Relaxed structures from a DFT study of Co at the coincidence interface of Ru(0001) with Ti(0001)

They can include metastable forms and reference structures, such as a clean host or a free molecule. Learned potentials proposed many of the starting structures, and made any amorphous part.

A slab (CoRu95Ti52, net moment 17.4 μB), relaxed in r2SCAN with the first 29 atoms held:
148
Lattice="10.8168 0 0 -5.4084 9.3676 0 0 0 32.56" pbc="T T F"
Ti 4.628 0.299 13.322
Ti 7.493 0.902 13.322
Ti -0.381 1.521 13.312
Ti 2.62 2.539 13.312
Ti 5.489 3.175 13.334
Ti 8.312 3.745 13.309
Ti 0.238 4.629 13.312
Ti 3.227 5.357 13.309
Ti 6.235 6.019 13.253
Ti -1.747 6.795 13.334
Ti 1.174 7.487 13.322
Ti 4.145 8.086 13.334
Ti -3.652 8.955 13.309
Ru 4.827 2.066 15.428
Ru 7.557 2.175 15.438
Ru 6.242 4.485 15.444
Ru -3.258 6.792 15.444
Ru -0.456 6.776 15.428
Ru 2.244 6.795 15.438
Ru 4.903 6.78 15.444
Ru -1.915 9.086 15.438
Ru 3.516 9.214 15.428
Ru 2.104 2.04 15.521
Ru -0.555 2.217 15.521
Ru 0.929 4.432 15.521
Ru 3.573 4.399 15.46
Ru -1.849 4.524 15.46
Ru -4.655 9.133 15.46
Ru 0.826 9.141 15.472
Ti -0.002 0.016 6.499
Ti 2.913 0.746 6.516
Ti 5.829 1.449 6.515
Ti 8.742 2.162 6.515
Ti 0.828 2.893 6.511
Ti 3.735 3.613 6.498
Ti 6.656 4.334 6.499
Ti -1.249 5.053 6.498
Ti 1.646 5.774 6.516
Ti 4.571 6.494 6.497
Ti -3.333 7.221 6.499
Ti -0.421 7.946 6.514
Ti 2.486 8.653 6.515
Ti 4.57 0.253 8.682
Ti 7.488 0.975 8.682
Ti -0.405 1.689 8.683
Ti 2.487 2.43 8.683
Ti 5.397 3.139 8.661
Ti 8.315 3.852 8.662
Ti 0.401 4.563 8.682
Ti 3.324 5.3 8.662
Ti 6.237 6.017 8.659
Ti -1.668 6.729 8.661
Ti 1.243 7.456 8.682
Ti 4.164 8.181 8.661
Ti -3.744 8.9 8.663
Ti 2.898 0.754 11.046
Ti 8.753 2.171 11.046
Ti 3.791 3.633 11.024
Ti 6.68 4.321 11.013
Ti -1.295 5.094 11.024
Ti 1.645 5.759 11.046
Ti 4.544 6.481 11.013
Ti -3.333 7.251 11.013
Ti 5.392 9.326 11.025
Ti 5.829 1.466 11.055
Ti 0.826 2.894 11.071
Ti -0.437 7.942 11.055
Ti 2.497 8.645 11.055
Ru 2.172 0.528 17.629
Ru 4.87 0.539 17.596
Ru 7.577 0.572 17.596
Ru 10.275 0.573 17.624
Ru 3.521 2.878 17.625
Ru 6.208 2.894 17.603
Ru 8.915 2.914 17.63
Ru -0.505 5.242 17.624
Ru 2.204 5.249 17.631
Ru 4.88 5.236 17.61
Ru 7.586 5.24 17.608
Ru -1.865 7.561 17.598
Ru 0.843 7.58 17.596
Ru 3.538 7.602 17.602
Ru 6.231 7.582 17.607
Ru 0.825 2.897 17.653
Ru -0.539 2.12 19.729
Ru 2.181 2.103 19.728
Ru 4.88 2.106 19.711
Ru 7.574 2.121 19.715
Ru -1.88 4.468 19.718
Ru 0.834 4.468 19.728
Ru 3.538 4.452 19.729
Ru 6.234 4.459 19.716
Ru -3.231 6.8 19.714
Ru -0.52 6.805 19.709
Ru 2.185 6.806 19.715
Ru 4.882 6.799 19.715
Ru -4.593 9.136 19.718
Ru -1.878 9.129 19.713
Ru 0.825 9.141 19.71
Ru 3.521 9.145 19.711
Ru 2.175 0.551 21.869
Ru 4.878 0.551 21.862
Ru 7.582 0.557 21.86
Ru 10.287 0.556 21.867
Ru 0.824 2.897 21.861
Ru 3.526 2.907 21.863
Ru 6.227 2.9 21.868
Ru 8.934 2.899 21.867
Ru -0.528 5.24 21.869
Ru 2.189 5.233 21.864
Ru 4.871 5.235 21.863
Ru 7.583 5.24 21.87
Ru -1.881 7.578 21.87
Ru 0.824 7.582 21.862
Ru 3.53 7.582 21.868
Ru 6.234 7.58 21.87
Ru -0.528 2.117 24.008
Ru 2.178 2.124 24.006
Ru 4.876 2.124 24.003
Ru 7.581 2.117 24.005
Ru -1.881 4.459 24.014
Ru 0.833 4.457 24.006
Co 3.527 4.456 23.992
Ru 6.222 4.456 24.007
Ru -3.232 6.801 24.015
Ru -0.53 6.802 24.009
Ru 2.181 6.793 24.004
Ru 4.872 6.791 24.008
Ru -4.587 9.141 24.013
Ru -1.881 9.139 24.011
Ru 0.823 9.142 24.01
Ru 3.525 9.14 24.004
Ru 4.882 0.559 26.05
Ru 0.817 2.892 26.039
Ru 3.528 2.915 26.033
Ru 6.239 2.892 26.041
Ru 2.192 5.229 26.033
Ru 4.866 5.228 26.034
Ru 3.525 7.587 26.041
Ru 2.175 0.559 26.051
Ru 7.589 0.557 26.053
Ru 10.281 0.559 26.053
Ru 8.937 2.891 26.053
Ru -0.523 5.239 26.052
Ru 7.581 5.239 26.052
Ru -1.88 7.583 26.059
Ru 0.825 7.581 26.05
Ru 6.228 7.579 26.052
